Relaxed crystal structures

Sr2P7Br (P213), relaxed in r2SCAN:
{"group": "P2_13", "cell": {"a": 9.892}, "sites": [["Sr", "4a", 0.0869, 0.0869, 0.0869], ["Sr", "4a", 0.3517, 0.3517, 0.3517], ["P", "4a", 0.5356, 0.5356, 0.5356], ["P", "12b", 0.0571, 0.3818, 0.2175], ["P", "12b", 0.1119, 0.77, 0.2022], ["Br", "4a", 0.9037, 0.9037, 0.9037]]}

Sr2P7I (P213), relaxed in r2SCAN:
{"group": "P2_13", "cell": {"a": 10.036}, "sites": [["Sr", "4a", 0.0954, 0.0954, 0.0954], ["Sr", "4a", 0.3472, 0.3472, 0.3472], ["P", "4a", 0.5295, 0.5295, 0.5295], ["P", "12b", 0.0598, 0.3935, 0.2124], ["P", "12b", 0.1062, 0.781, 0.21], ["I", "4a", 0.9013, 0.9013, 0.9013]]}

Ba2P7Br (P21/m), relaxed in r2SCAN:
{"group": "P2_1/m", "cell": {"a": 6.371, "b": 6.922, "c": 11.978, "beta": 95.75}, "sites": [["Ba", "2e", 0.9311, 0.75, 0.1482], ["Ba", "2e", 0.286, 0.25, 0.4544], ["P", "2e", 0.8293, 0.25, 0.094], ["P", "4f", 0.6261, 0.0068, 0.3039], ["P", "2e", 0.4926, 0.25, 0.0531], ["P", "4f", 0.3601, 0.0809, 0.1882], ["P", "2e", 0.8309, 0.25, 0.2766], ["Br", "2e", 0.1522, 0.75, 0.4139]]}

Ba2As7Br (P21/m), relaxed in r2SCAN:
{"group": "P2_1/m", "cell": {"a": 6.711, "b": 7.175, "c": 12.338, "beta": 94.1}, "sites": [["Ba", "2e", 0.9181, 0.75, 0.1538], ["Ba", "2e", 0.2776, 0.25, 0.4505], ["As", "2e", 0.8417, 0.25, 0.0893], ["As", "4f", 0.6157, 0.9928, 0.3122], ["As", "2e", 0.4913, 0.25, 0.0443], ["As", "4f", 0.3438, 0.0684, 0.1878], ["As", "2e", 0.8357, 0.25, 0.2848], ["Br", "2e", 0.1255, 0.75, 0.4093]]}

Ca2As7I (P213), relaxed in r2SCAN:
{"group": "P2_13", "cell": {"a": 10.138}, "sites": [["Ca", "4a", 0.1029, 0.1029, 0.1029], ["Ca", "4a", 0.3432, 0.3432, 0.3432], ["As", "4a", 0.5201, 0.5201, 0.5201], ["As", "12b", 0.0706, 0.4024, 0.226], ["As", "12b", 0.1079, 0.7731, 0.1915], ["I", "4a", 0.9038, 0.9038, 0.9038]]}

Mg2P7Br (P-31m), relaxed in r2SCAN:
{"group": "P-31m", "cell": {"a": 6.804, "c": 14.417}, "sites": [["Mg", "4h", "1/3", "2/3", 0.1752], ["P", "2e", 0, 0, 0.1409], ["P", "6k", 0.2762, 0, 0.2185], ["P", "6k", 0.1896, 0, 0.3642], ["Br", "2c", "1/3", "2/3", 0]]}

Ba2Sb7I (P213), relaxed in r2SCAN:
{"group": "P2_13", "cell": {"a": 11.493}, "sites": [["Ba", "4a", 0.09, 0.09, 0.09], ["Ba", "4a", 0.3526, 0.3526, 0.3526], ["Sb", "4a", 0.531, 0.531, 0.531], ["Sb", "12b", 0.0688, 0.3798, 0.2334], ["Sb", "12b", 0.1176, 0.7542, 0.1779], ["I", "4a", 0.9064, 0.9064, 0.9064]]}

Sr2As7I (P21/m), relaxed in r2SCAN:
{"group": "P2_1/m", "cell": {"a": 6.564, "b": 7.144, "c": 12.083, "beta": 93.87}, "sites": [["Sr", "2e", 0.9043, 0.75, 0.1482], ["Sr", "2e", 0.307, 0.25, 0.4494], ["As", "2e", 0.8468, 0.25, 0.0828], ["As", "4f", 0.6238, 0.9907, 0.3116], ["As", "2e", 0.4878, 0.25, 0.0408], ["As", "4f", 0.3391, 0.0682, 0.1882], ["As", "2e", 0.8486, 0.25, 0.2832], ["I", "2e", 0.1258, 0.75, 0.4114]]}
